Relaxed surfaces of SrMnTeO6 (P312)

Miller indices refer to the conventional cell with roughly a = 5.0 Å, c = 5.4 Å. A slab's termination, or an adsorbate's site, needn't be the most stable one. Unless it was free, the lattice is the bulk crystal's, which may come from another functional.

A (10-11) slab (4 Mn, 24 O, 4 Sr and 4 Te atoms), relaxed in r2SCAN with the first 14 atoms held:
36
Lattice="5.0781 0 0 2.539 6.9809 0 0 0 27.8213" pbc="T T F"
Te 2.539 5.392 11.627
O 3.516 3.759 11.941
Sr 2.539 1.44 12.196
O 4.13 6.092 12.465
Mn 5.078 4.469 12.766
O 5.692 2.724 13.217
O 6.64 5.422 13.291
O 3.487 1.658 14.531
O 4.464 4.388 14.566
Te 5.078 2.622 15.043
O 0.977 0.988 15.357
Sr 2.539 5.651 15.612
O 1.591 3.321 15.88
Mn 2.539 1.698 16.181
O 0.973 0.258 7.699
O 2.061 2.935 7.657
Te 2.474 1.281 8.332
O 6.056 6.602 8.422
Sr 5.163 4.226 8.809
O 4.164 1.906 9.051
Mn 5.064 0.251 9.313
O 3.153 5.485 9.775
O 1.525 1.231 9.957
O 4.418 0.148 11.099
O 6.031 4.425 11.093
O 5.737 6.973 16.617
O 4.101 2.672 16.699
O 3.587 5.854 17.821
O 1.942 1.613 17.975
Te 5.171 6.839 18.478
O 6.092 5.152 18.663
Sr 5.034 2.891 19.012
O 4.206 0.514 19.289
Mn 2.693 5.723 19.394
O 3.081 4.194 19.95
O 4.121 6.726 20.062

A (0001) slab (4 Mn, 24 O, 4 Sr and 4 Te atoms), relaxed in r2SCAN:
36
Lattice="5.0781 0 0 0 8.7955 0 0 0 26.2431" pbc="T T F"
Sr 5.047 8.792 8.158
O 1.001 1.683 9.309
O 3.525 2.629 9.27
O 0.61 4.449 9.341
O 3.55 6.125 9.311
O 3.046 8.792 9.278
O 0.955 7.11 9.353
Mn 2.554 1.491 10.394
Te 5.073 2.97 10.363
Mn 5.06 5.839 10.394
Te 2.541 7.291 10.444
O 4.125 1.648 11.439
O 1.596 2.735 11.442
O 1.925 0.011 11.461
O 4.425 4.415 11.47
O 1.556 6.04 11.498
O 4.138 7.14 11.493
Sr 2.522 4.396 13.121
Sr 0.017 8.794 13.122
O 0.983 1.643 14.745
O 3.48 2.743 14.75
O 3.192 0.017 14.773
O 0.614 4.409 14.782
O 3.492 6.045 14.804
O 0.943 7.132 14.801
Mn 2.557 1.442 15.85
Te 5.076 2.893 15.799
Mn 5.063 5.889 15.849
Te 2.545 7.368 15.88
O 1.929 0.051 16.903
O 4.067 1.727 16.932
O 1.584 2.712 16.89
O 1.538 6.081 16.934
O 4.571 4.395 16.965
O 4.092 7.027 16.974
Sr 2.57 4.394 18.085

A (10-12) slab (10 Mn, 60 O, 10 Sr and 10 Te atoms), relaxed in r2SCAN with the first 36 atoms held:
90
Lattice="10.1561 0 0 0 10.3322 0 0 0 27.0116" pbc="T T F"
O 3.153 9.486 11.454
O 8.231 9.486 11.454
Te 2.539 7.662 11.587
Te 7.617 7.662 11.587
O 1.562 6.016 11.831
O 6.64 6.016 11.831
O 0.977 0.551 12.315
O 6.055 0.551 12.315
Sr 2.539 3.744 12.356
Sr 7.617 3.744 12.356
O 4.13 6.922 12.389
O 9.208 6.922 12.389
O 3.487 1.457 12.873
O 8.565 1.457 12.873
Mn 2.539 10.158 13.126
Mn 7.617 10.158 13.126
O 1.925 8.362 13.277
O 7.003 8.362 13.277
O 0.614 2.897 13.761
O 5.692 2.897 13.761
Te 0 1.073 13.895
Te 5.078 1.073 13.895
O 4.101 9.76 14.138
O 9.179 9.76 14.138
O 3.516 4.295 14.623
O 8.594 4.295 14.623
O 1.591 0.333 14.696
O 6.669 0.333 14.696
Sr 0 7.487 14.664
Sr 5.078 7.487 14.664
O 0.948 5.201 15.181
O 6.026 5.201 15.181
Mn 0 3.569 15.433
Mn 5.078 3.569 15.433
O 4.464 1.774 15.584
O 9.542 1.774 15.584
O 0.906 3.147 7.837
O 5.981 3.123 7.868
Sr 2.54 6.268 8.051
O 8.455 3.981 8.209
O 3.388 4.131 8.259
O 7.22 0.882 8.685
O 1.996 0.805 8.754
Mn 2.363 2.451 8.808
Mn 7.461 2.524 8.832
O 0.546 5.658 9.101
O 5.573 5.681 9.118
Te 10.025 3.833 9.283
Te 4.967 3.857 9.29
O 4.034 2.217 9.723
O 9.09 2.235 9.826
O 3.523 7.17 9.987
O 8.615 7.184 10.017
Sr 0.018 0.033 10.079
Sr 5.179 0.057 10.093
O 6.539 3.097 10.25
O 1.467 3.164 10.227
O 0.98 8.032 10.497
O 6.011 8.05 10.581
Mn 5.091 6.391 10.798
Mn 10.114 6.415 10.791
O 9.449 4.664 10.939
O 4.406 4.628 10.983
O 3.237 6.627 16.073
O 8.263 6.646 16.09
Te 2.528 4.832 16.214
Te 7.647 4.832 16.222
O 1.581 3.167 16.436
O 6.621 3.198 16.505
O 1.057 8.029 16.791
Sr 2.434 0.882 16.903
Sr 7.611 0.899 16.898
O 6.087 8.129 16.868
O 4.123 4.025 17.011
O 9.205 4.043 16.994
O 8.598 8.98 17.342
O 3.494 9.019 17.395
Mn 2.62 7.359 17.737
Mn 7.651 7.401 17.754
O 2.085 5.544 17.943
O 6.994 5.583 17.907
O 5.615 0.271 18.311
Te 0.1 8.606 18.305
O 0.431 0.069 18.446
Te 5.165 8.8 18.393
O 4.132 7.099 18.787
O 9.178 7.139 18.844
Sr 4.997 4.968 18.966
O 1.64 7.97 19.232
O 6.709 8.001 19.273

A (2-1-12) slab (12 Mn, 72 O, 12 Sr and 12 Te atoms), relaxed in r2SCAN:
108
Lattice="8.7955 0 0 0 14.8567 0 0 0 27.026" pbc="T T F"
O 8.775 3.628 7.835
O 8.775 11.056 7.835
O 1.921 5.531 8.562
O 1.921 12.959 8.562
O 7 5.548 8.67
O 7 12.976 8.67
Sr 8.738 7.34 9.003
Sr 8.738 14.769 9.003
Te 1.403 3.849 9.066
Mn 7.375 3.96 9.098
Te 1.403 11.277 9.067
Mn 7.375 11.388 9.098
O 1.668 1.946 9.206
O 1.668 9.375 9.206
O 7.194 1.93 9.288
O 7.193 9.359 9.288
O 4.38 1.517 9.513
O 4.38 8.945 9.513
O 2.833 3.787 10.349
O 5.963 3.842 10.335
O 8.775 4.179 10.299
O 2.833 11.216 10.349
O 5.963 11.271 10.335
O 8.775 11.608 10.299
Sr 4.419 5.774 10.581
Sr 4.419 13.203 10.581
Mn 2.961 1.918 10.668
Te 5.874 1.936 10.655
Mn 2.961 9.346 10.668
Te 5.874 9.365 10.655
O 2.666 0.084 11.077
O 6.117 0.076 11.147
O 2.666 7.512 11.077
O 6.117 7.504 11.147
O 8.76 7.342 11.426
O 8.76 14.77 11.426
O 4.37 2.223 11.849
O 4.37 9.651 11.849
O 1.691 2.101 12.119
O 1.691 9.53 12.119
O 7.083 2.092 12.175
O 7.083 9.52 12.175
Te 1.459 0.249 12.593
Mn 7.317 0.26 12.61
Te 1.459 7.678 12.593
Mn 7.317 7.689 12.61
Sr 8.781 3.864 12.773
Sr 8.781 11.293 12.773
O 1.638 5.804 13.024
O 7.175 5.831 13.038
O 1.638 13.232 13.024
O 7.175 13.259 13.038
O 4.386 5.535 13.229
O 4.386 12.963 13.229
O 8.783 0.643 13.797
O 8.783 8.071 13.797
O 2.777 0.347 13.988
O 6.035 0.375 14.002
O 2.777 7.776 13.988
O 6.035 7.803 14.002
Sr 4.383 2.314 14.253
Sr 4.383 9.742 14.253
Mn 2.919 5.918 14.416
Te 5.857 5.929 14.433
Mn 2.919 13.346 14.416
Te 5.857 13.357 14.433
O 2.685 4.086 14.85
O 6.089 4.077 14.907
O 2.685 11.514 14.851
O 6.088 11.505 14.907
O 8.768 3.955 15.177
O 8.768 11.384 15.177
O 4.363 6.264 15.6
O 4.363 13.693 15.6
O 1.719 6.102 15.879
O 7.064 6.094 15.949
O 1.719 13.531 15.879
O 7.064 13.523 15.949
Sr 0.021 0.404 16.444
Te 1.476 4.242 16.371
Mn 7.359 4.26 16.358
Sr 0.021 7.832 16.445
Te 1.476 11.67 16.371
Mn 7.359 11.689 16.358
O 4.377 1.999 16.727
O 1.565 2.336 16.691
O 7.23 2.391 16.677
O 4.377 9.427 16.727
O 1.565 9.764 16.691
O 7.23 9.819 16.677
O 8.778 4.662 17.513
O 8.778 12.09 17.513
O 2.796 4.248 17.738
O 2.796 11.676 17.738
O 6.065 4.232 17.82
O 6.065 11.66 17.82
Mn 2.977 2.219 17.928
Mn 2.977 9.647 17.928
Te 5.801 2.329 17.959
Sr 4.34 6.266 18.023
Te 5.801 9.758 17.959
Sr 4.34 13.694 18.023
O 2.602 0.63 18.355
O 2.602 8.059 18.356
O 6.319 0.647 18.464
O 6.319 8.076 18.464
O 4.377 2.55 19.191
O 4.377 9.978 19.191

A (11-22) slab (12 Mn, 72 O, 12 Sr and 12 Te atoms), relaxed in r2SCAN:
108
Lattice="8.7955 0 0 0 14.8567 0 0 0 25.2332" pbc="T T F"
O 0.046 1.248 7.536
O 0.046 8.677 7.535
O 2.62 6.252 7.743
O 2.62 13.68 7.743
O 6.14 1.529 7.97
O 2.678 1.664 8.029
O 6.247 6.158 7.996
O 6.14 8.957 7.97
O 2.678 9.092 8.029
O 6.248 13.586 7.996
Sr 8.788 3.854 8.12
Sr 8.788 11.283 8.12
Mn 7.283 0.032 8.196
Te 1.472 0.169 8.174
Mn 7.283 7.46 8.196
Te 1.472 7.598 8.174
O 0.02 6.33 8.387
O 0.02 13.758 8.387
O 4.377 3.17 9.549
O 4.377 10.598 9.549
Sr 4.413 5.688 9.614
Sr 4.413 13.116 9.614
Te 5.852 1.953 9.798
O 1.667 3.427 9.808
O 7.138 3.401 9.791
Te 5.852 9.381 9.798
O 7.138 10.829 9.792
O 1.667 10.855 9.808
Mn 2.935 1.994 9.851
Mn 2.935 9.422 9.851
O 1.664 0.537 10.016
O 7.159 0.494 9.961
O 7.159 7.922 9.961
O 1.664 7.965 10.016
O 4.366 0.766 10.143
O 4.366 8.194 10.143
O 8.755 4.928 11.397
O 8.755 12.356 11.397
O 6.03 5.107 11.622
O 6.03 12.535 11.622
O 2.731 2.311 11.725
O 6.08 2.272 11.693
Te 1.452 3.745 11.716
Mn 7.318 3.706 11.68
O 2.734 5.186 11.679
O 2.731 9.74 11.725
O 6.08 9.7 11.693
Mn 7.318 11.134 11.68
Te 1.452 11.174 11.716
O 2.734 12.614 11.679
Sr 8.793 0.017 11.805
Sr 8.793 7.445 11.805
O 8.776 2.525 11.954
O 8.776 9.953 11.954
O 4.378 6.639 13.279
O 4.378 14.067 13.279
Sr 4.395 1.719 13.428
Sr 4.395 9.147 13.428
Te 5.85 5.419 13.517
O 1.682 6.892 13.541
O 7.128 6.853 13.509
Te 5.85 12.847 13.517
O 1.682 14.32 13.541
O 7.128 14.281 13.509
O 7.132 3.978 13.554
O 1.632 4.058 13.611
Mn 2.92 5.458 13.553
O 7.132 11.407 13.555
O 1.632 11.486 13.611
Mn 2.92 12.886 13.553
O 4.357 4.236 13.836
O 4.357 11.665 13.836
O 8.763 0.97 15.09
O 8.763 8.398 15.09
O 6.062 1.199 15.217
O 6.062 8.627 15.217
O 2.761 1.242 15.272
O 2.761 8.67 15.272
O 6.065 5.737 15.425
O 2.741 5.763 15.442
Te 1.454 7.211 15.435
Mn 7.332 7.17 15.382
O 2.741 13.191 15.442
O 6.065 13.165 15.425
Te 1.455 14.639 15.435
Mn 7.332 14.598 15.382
Sr 0.015 3.476 15.619
Sr 0.015 10.904 15.62
O 8.775 5.994 15.684
O 8.775 13.422 15.684
O 4.418 2.834 16.846
O 4.417 10.263 16.846
Mn 2.886 1.704 17.037
Mn 2.886 9.132 17.038
Te 5.87 1.566 17.059
Sr 4.39 5.31 17.113
Te 5.87 8.995 17.059
Sr 4.39 12.738 17.113
O 7.076 0.072 17.204
O 1.85 3.006 17.237
O 7.076 7.5 17.204
O 1.85 10.434 17.237
O 1.742 0.207 17.264
O 1.742 7.635 17.264
O 7.018 2.912 17.49
O 7.018 10.34 17.49
O 4.444 0.487 17.698
O 4.444 7.916 17.698
